Relaxed structures: Pnma Cs2S(100) on Cmc21 Ca3Ti2O7(100)

1 cell of Cs2S(100) on 2 of Ca3Ti2O7(100), with [010] along [001]; the film is strained by +3.7% and +1.5% in the plane and −3.0% along its normal. The learned potential PET-MAD placed the film on the substrate, for up to three pairs of terminations. DFT then relaxed up to 6 Å on each side of the interface, with the rest of the substrate held and the rest of the film rigid, and the same atoms of each slab alone.

The interface (24 Ca, 20 Cs, 56 O, 10 S and 16 Ti atoms), relaxed in r2SCAN+rVV10:
126
Lattice="0 5.4357 0 -10.7991 0 0 0 0 51.84" pbc="T T F"
O -7.094 0.065 6.513
O -1.694 0.065 6.513
O -9.101 2.784 6.513
O -3.701 2.784 6.513
Ca -9.342 0.459 6.724
Ca -3.943 0.459 6.724
Ca -6.848 3.181 6.725
Ca -1.449 3.181 6.725
O -5.648 1.801 8.136
O -0.248 1.801 8.136
O -10.547 4.52 8.137
O -5.148 4.52 8.137
Ti -6.745 0.261 8.369
Ti -1.346 0.261 8.369
Ti -9.449 2.978 8.367
Ti -4.05 2.978 8.367
O -8.344 1.294 8.669
O -2.944 1.294 8.669
O -7.853 4.013 8.67
O -2.453 4.013 8.67
Ca -9.436 0.009 10.332
Ca -4.036 0.009 10.332
O -6.367 0.291 10.316
O -0.968 0.291 10.316
Ca -6.759 2.73 10.332
Ca -1.359 2.73 10.332
O -9.83 3.008 10.317
O -4.431 3.008 10.317
O -8.308 1.343 11.941
O -2.909 1.343 11.941
O -7.89 4.061 11.941
O -2.491 4.061 11.941
Ti -6.747 0.228 12.236
Ti -1.348 0.228 12.236
Ti -9.451 2.946 12.236
Ti -4.052 2.946 12.236
O -5.61 1.768 12.473
O -0.211 1.768 12.473
O -10.588 4.486 12.473
O -5.189 4.486 12.473
Ca -9.406 0.407 13.948
Ca -4.006 0.407 13.948
Ca -6.793 3.125 13.948
Ca -1.393 3.125 13.948
O -7.086 0.103 14.142
O -1.687 0.103 14.142
O -9.112 2.821 14.142
O -3.713 2.821 14.142
O -9.786 0.103 16.175
O -4.387 0.103 16.175
O -6.413 2.821 16.175
O -1.013 2.821 16.175
Ca -6.706 0.407 16.369
Ca -1.306 0.407 16.369
Ca -9.493 3.125 16.369
Ca -4.093 3.125 16.369
O -8.31 1.768 17.843
O -2.911 1.768 17.843
O -7.888 4.486 17.843
O -2.489 4.486 17.843
Ti -9.447 0.228 18.081
Ti -4.048 0.228 18.081
Ti -6.751 2.946 18.081
Ti -1.352 2.946 18.081
O -5.609 1.343 18.376
O -0.209 1.343 18.376
O -10.59 4.061 18.376
O -5.191 4.061 18.376
O -9.043 0.285 20.02
O -3.668 0.295 19.996
Ca -9.469 2.724 19.99
Ca -4.057 2.725 19.97
O -7.154 3.023 20.009
O -1.725 2.999 19.996
Ca -6.725 5.425 19.991
Ca -1.347 5.43 19.972
O -5.649 1.318 21.619
O -0.228 1.291 21.582
O -5.157 4.025 21.582
O -10.564 4.026 21.667
Ti -9.408 0.279 21.95
Ti -4.128 0.276 21.921
Ti -1.333 2.95 21.939
Ti -6.741 2.991 21.981
O -8.354 1.834 22.233
O -2.93 1.753 22.183
O -2.492 4.457 22.168
O -7.839 4.551 22.258
Ca -1.267 0.391 23.446
Ca -4.092 3.234 23.512
Ca -9.525 3.232 23.618
O -9.847 0.091 23.811
O -4.45 0.057 23.794
O -0.963 2.699 23.792
O -6.298 2.807 23.782
Ca -6.778 0.527 23.883
Cs -3.791 1.065 26.248
Cs -10.671 1.148 26.511
S -7.353 0.869 26.84
S -2.116 3.912 27.533
Cs -5.754 3.672 27.875
Cs -9.882 3.87 29.112
Cs -2.83 1.153 29.753
Cs -7.091 1.081 30.457
S -10.509 1.115 31.259
S -5.108 3.832 31.439
Cs -1.703 3.833 32.143
Cs -8.165 3.84 33.217
Cs -4.401 1.123 33.593
Cs -0.063 1.135 34.665
S -7.458 1.13 35.368
S -2.058 3.85 35.55
Cs -5.464 3.851 36.249
Cs -9.802 3.84 37.32
Cs -2.768 1.124 37.702
Cs -7.104 1.113 38.773
S -10.509 1.115 39.474
S -5.108 3.832 39.654
Cs -1.715 3.835 40.257
Cs -8.068 3.831 41.522
Cs -4.353 1.115 41.983
Cs -0.215 1.116 42.868
S -2.02 3.834 43.646
S -7.481 1.12 43.927
Cs -5.13 3.837 44.919
Cs -9.473 3.829 45.276

The strained slab of Pnma Cs2S(100) alone (20 Cs and 10 S atoms), relaxed in r2SCAN+rVV10:
30
Lattice="0 5.4357 0 -10.7991 0 0 0 0 33.6" pbc="T T F"
Cs -4.107 1.119 7.049
Cs -10.564 1.114 7.455
S -2.115 3.834 8.334
S -7.397 1.121 8.607
Cs -5.618 3.838 9.4
Cs -9.754 3.834 10.303
Cs -2.684 1.118 10.766
Cs -7.109 1.118 11.985
S -10.508 1.117 12.601
S -5.108 3.834 12.781
Cs -1.703 3.836 13.486
Cs -8.164 3.842 14.559
Cs -4.401 1.125 14.935
Cs -0.063 1.137 16.007
S -7.458 1.132 16.71
S -2.057 3.852 16.893
Cs -5.464 3.853 17.591
Cs -9.801 3.842 18.662
Cs -2.767 1.127 19.045
Cs -7.103 1.115 20.116
S -10.508 1.117 20.816
S -5.108 3.834 20.996
Cs -1.714 3.837 21.599
Cs -8.067 3.834 22.864
Cs -4.353 1.117 23.326
Cs -0.214 1.118 24.21
S -2.02 3.836 24.988
S -7.481 1.122 25.269
Cs -5.13 3.839 26.262
Cs -9.473 3.832 26.618

The interface (24 Ca, 20 Cs, 56 O, 10 S and 16 Ti atoms), relaxed in r2SCAN+rVV10:
126
Lattice="0 5.4357 0 -10.7991 0 0 0 0 53.76" pbc="T T F"
O -7.094 0.065 7.16
O -1.694 0.065 7.16
O -9.101 2.784 7.16
O -3.701 2.784 7.16
Ca -9.342 0.459 7.372
Ca -3.943 0.459 7.372
Ca -6.848 3.181 7.372
Ca -1.449 3.181 7.372
O -5.648 1.801 8.783
O -0.248 1.801 8.783
O -10.547 4.52 8.784
O -5.148 4.52 8.784
Ti -6.745 0.261 9.016
Ti -1.346 0.261 9.016
Ti -9.449 2.978 9.014
Ti -4.05 2.978 9.014
O -8.344 1.294 9.317
O -2.944 1.294 9.317
O -7.853 4.013 9.318
O -2.453 4.013 9.318
Ca -9.436 0.009 10.979
Ca -4.036 0.009 10.979
O -6.367 0.291 10.963
O -0.968 0.291 10.963
Ca -6.759 2.73 10.979
Ca -1.359 2.73 10.979
O -9.83 3.008 10.964
O -4.431 3.008 10.964
O -8.308 1.343 12.588
O -2.909 1.343 12.588
O -7.89 4.061 12.588
O -2.491 4.061 12.588
Ti -6.747 0.228 12.883
Ti -1.348 0.228 12.883
Ti -9.451 2.946 12.883
Ti -4.052 2.946 12.883
O -5.61 1.768 13.12
O -0.211 1.768 13.12
O -10.588 4.486 13.12
O -5.189 4.486 13.12
Ca -9.406 0.407 14.595
Ca -4.006 0.407 14.595
Ca -6.793 3.125 14.595
Ca -1.393 3.125 14.595
O -7.086 0.103 14.789
O -1.687 0.103 14.789
O -9.112 2.821 14.789
O -3.713 2.821 14.789
O -9.786 0.103 16.822
O -4.387 0.103 16.822
O -6.413 2.821 16.822
O -1.013 2.821 16.822
Ca -6.706 0.407 17.016
Ca -1.306 0.407 17.016
Ca -9.493 3.125 17.016
Ca -4.093 3.125 17.016
O -8.31 1.768 18.49
O -2.911 1.768 18.49
O -7.888 4.486 18.49
O -2.489 4.486 18.49
Ti -9.447 0.228 18.728
Ti -4.048 0.228 18.728
Ti -6.751 2.946 18.728
Ti -1.352 2.946 18.728
O -5.609 1.343 19.023
O -0.209 1.343 19.023
O -10.59 4.061 19.023
O -5.191 4.061 19.023
Ca -6.72 0.006 20.635
Ca -9.492 2.719 20.649
Ca -4.048 2.723 20.608
O -7.163 3.016 20.647
Ca -1.348 5.429 20.64
O -9.05 0.287 20.654
O -3.666 0.305 20.658
O -1.72 3.003 20.667
O -5.152 4.029 22.2
O -5.643 1.348 22.281
O -0.225 1.283 22.254
O -10.563 4.029 22.351
Ti -9.4 0.262 22.581
Ti -4.124 0.287 22.598
Ti -1.337 2.939 22.629
Ti -6.763 3.02 22.58
O -7.796 4.595 22.816
O -2.931 1.75 22.882
O -8.36 1.86 22.85
O -2.488 4.467 22.888
Ca -4.15 3.248 24.106
Ca -1.135 0.346 24.169
Ca -9.519 3.184 24.334
O -4.573 0.047 24.441
O -9.717 0.072 24.449
Ca -6.845 0.602 24.434
O -6.375 2.865 24.438
O -0.941 2.678 24.46
Cs -3.286 1.308 26.608
Cs -5.801 3.888 27.248
S -7.471 1.152 27.752
S -2.288 4.125 28.044
Cs -0.015 1.329 28.347
Cs -4.638 1.198 30
Cs -8.472 3.98 30.045
Cs -1.926 3.953 31.306
S -5.391 3.95 31.93
S -10.789 1.233 32.11
Cs -7.384 1.231 32.814
Cs -3.047 1.225 33.888
Cs -10.082 3.942 34.264
Cs -5.745 3.929 35.336
S -2.34 3.934 36.039
S -7.739 1.214 36.221
Cs -0.346 1.213 36.92
Cs -4.684 1.225 37.991
Cs -8.449 3.94 38.373
Cs -1.986 3.951 39.444
S -5.391 3.95 40.145
S -10.789 1.233 40.325
Cs -7.407 1.23 41.099
Cs -3.066 1.232 41.956
Cs -9.998 3.95 42.418
Cs -5.529 3.946 43.687
S -2.171 3.956 43.959
S -7.939 1.235 44.524
Cs -0.814 1.238 45.262
Cs -8.424 3.96 46.357

The strained slab of Pnma Cs2S(100) alone (20 Cs and 10 S atoms), relaxed in r2SCAN+rVV10:
30
Lattice="0 5.4357 0 -10.7991 0 0 0 0 33.6" pbc="T T F"
Cs -3.222 1.29 6.654
Cs -6.314 4.011 7.592
S -2.68 4.008 8.388
S -7.677 1.294 8.839
Cs -0.248 1.292 9.253
Cs -4.721 1.294 10.49
Cs -8.509 4.011 10.916
Cs -2.074 4.01 11.832
S -5.456 4.011 12.589
S -0.055 1.294 12.769
Cs -7.45 1.293 13.474
Cs -3.112 1.286 14.547
Cs -10.147 4.003 14.923
Cs -5.81 3.991 15.995
S -2.405 3.996 16.698
S -7.804 1.276 16.881
Cs -0.411 1.275 17.58
Cs -4.749 1.286 18.65
Cs -8.514 4.002 19.033
Cs -2.051 4.013 20.104
S -5.456 4.011 20.804
S -0.055 1.294 20.984
Cs -7.472 1.291 21.758
Cs -3.131 1.294 22.616
Cs -10.064 4.011 23.078
Cs -5.594 4.008 24.347
S -2.237 4.018 24.618
S -8.004 1.296 25.184
Cs -0.879 1.299 25.921
Cs -8.489 4.021 27.017
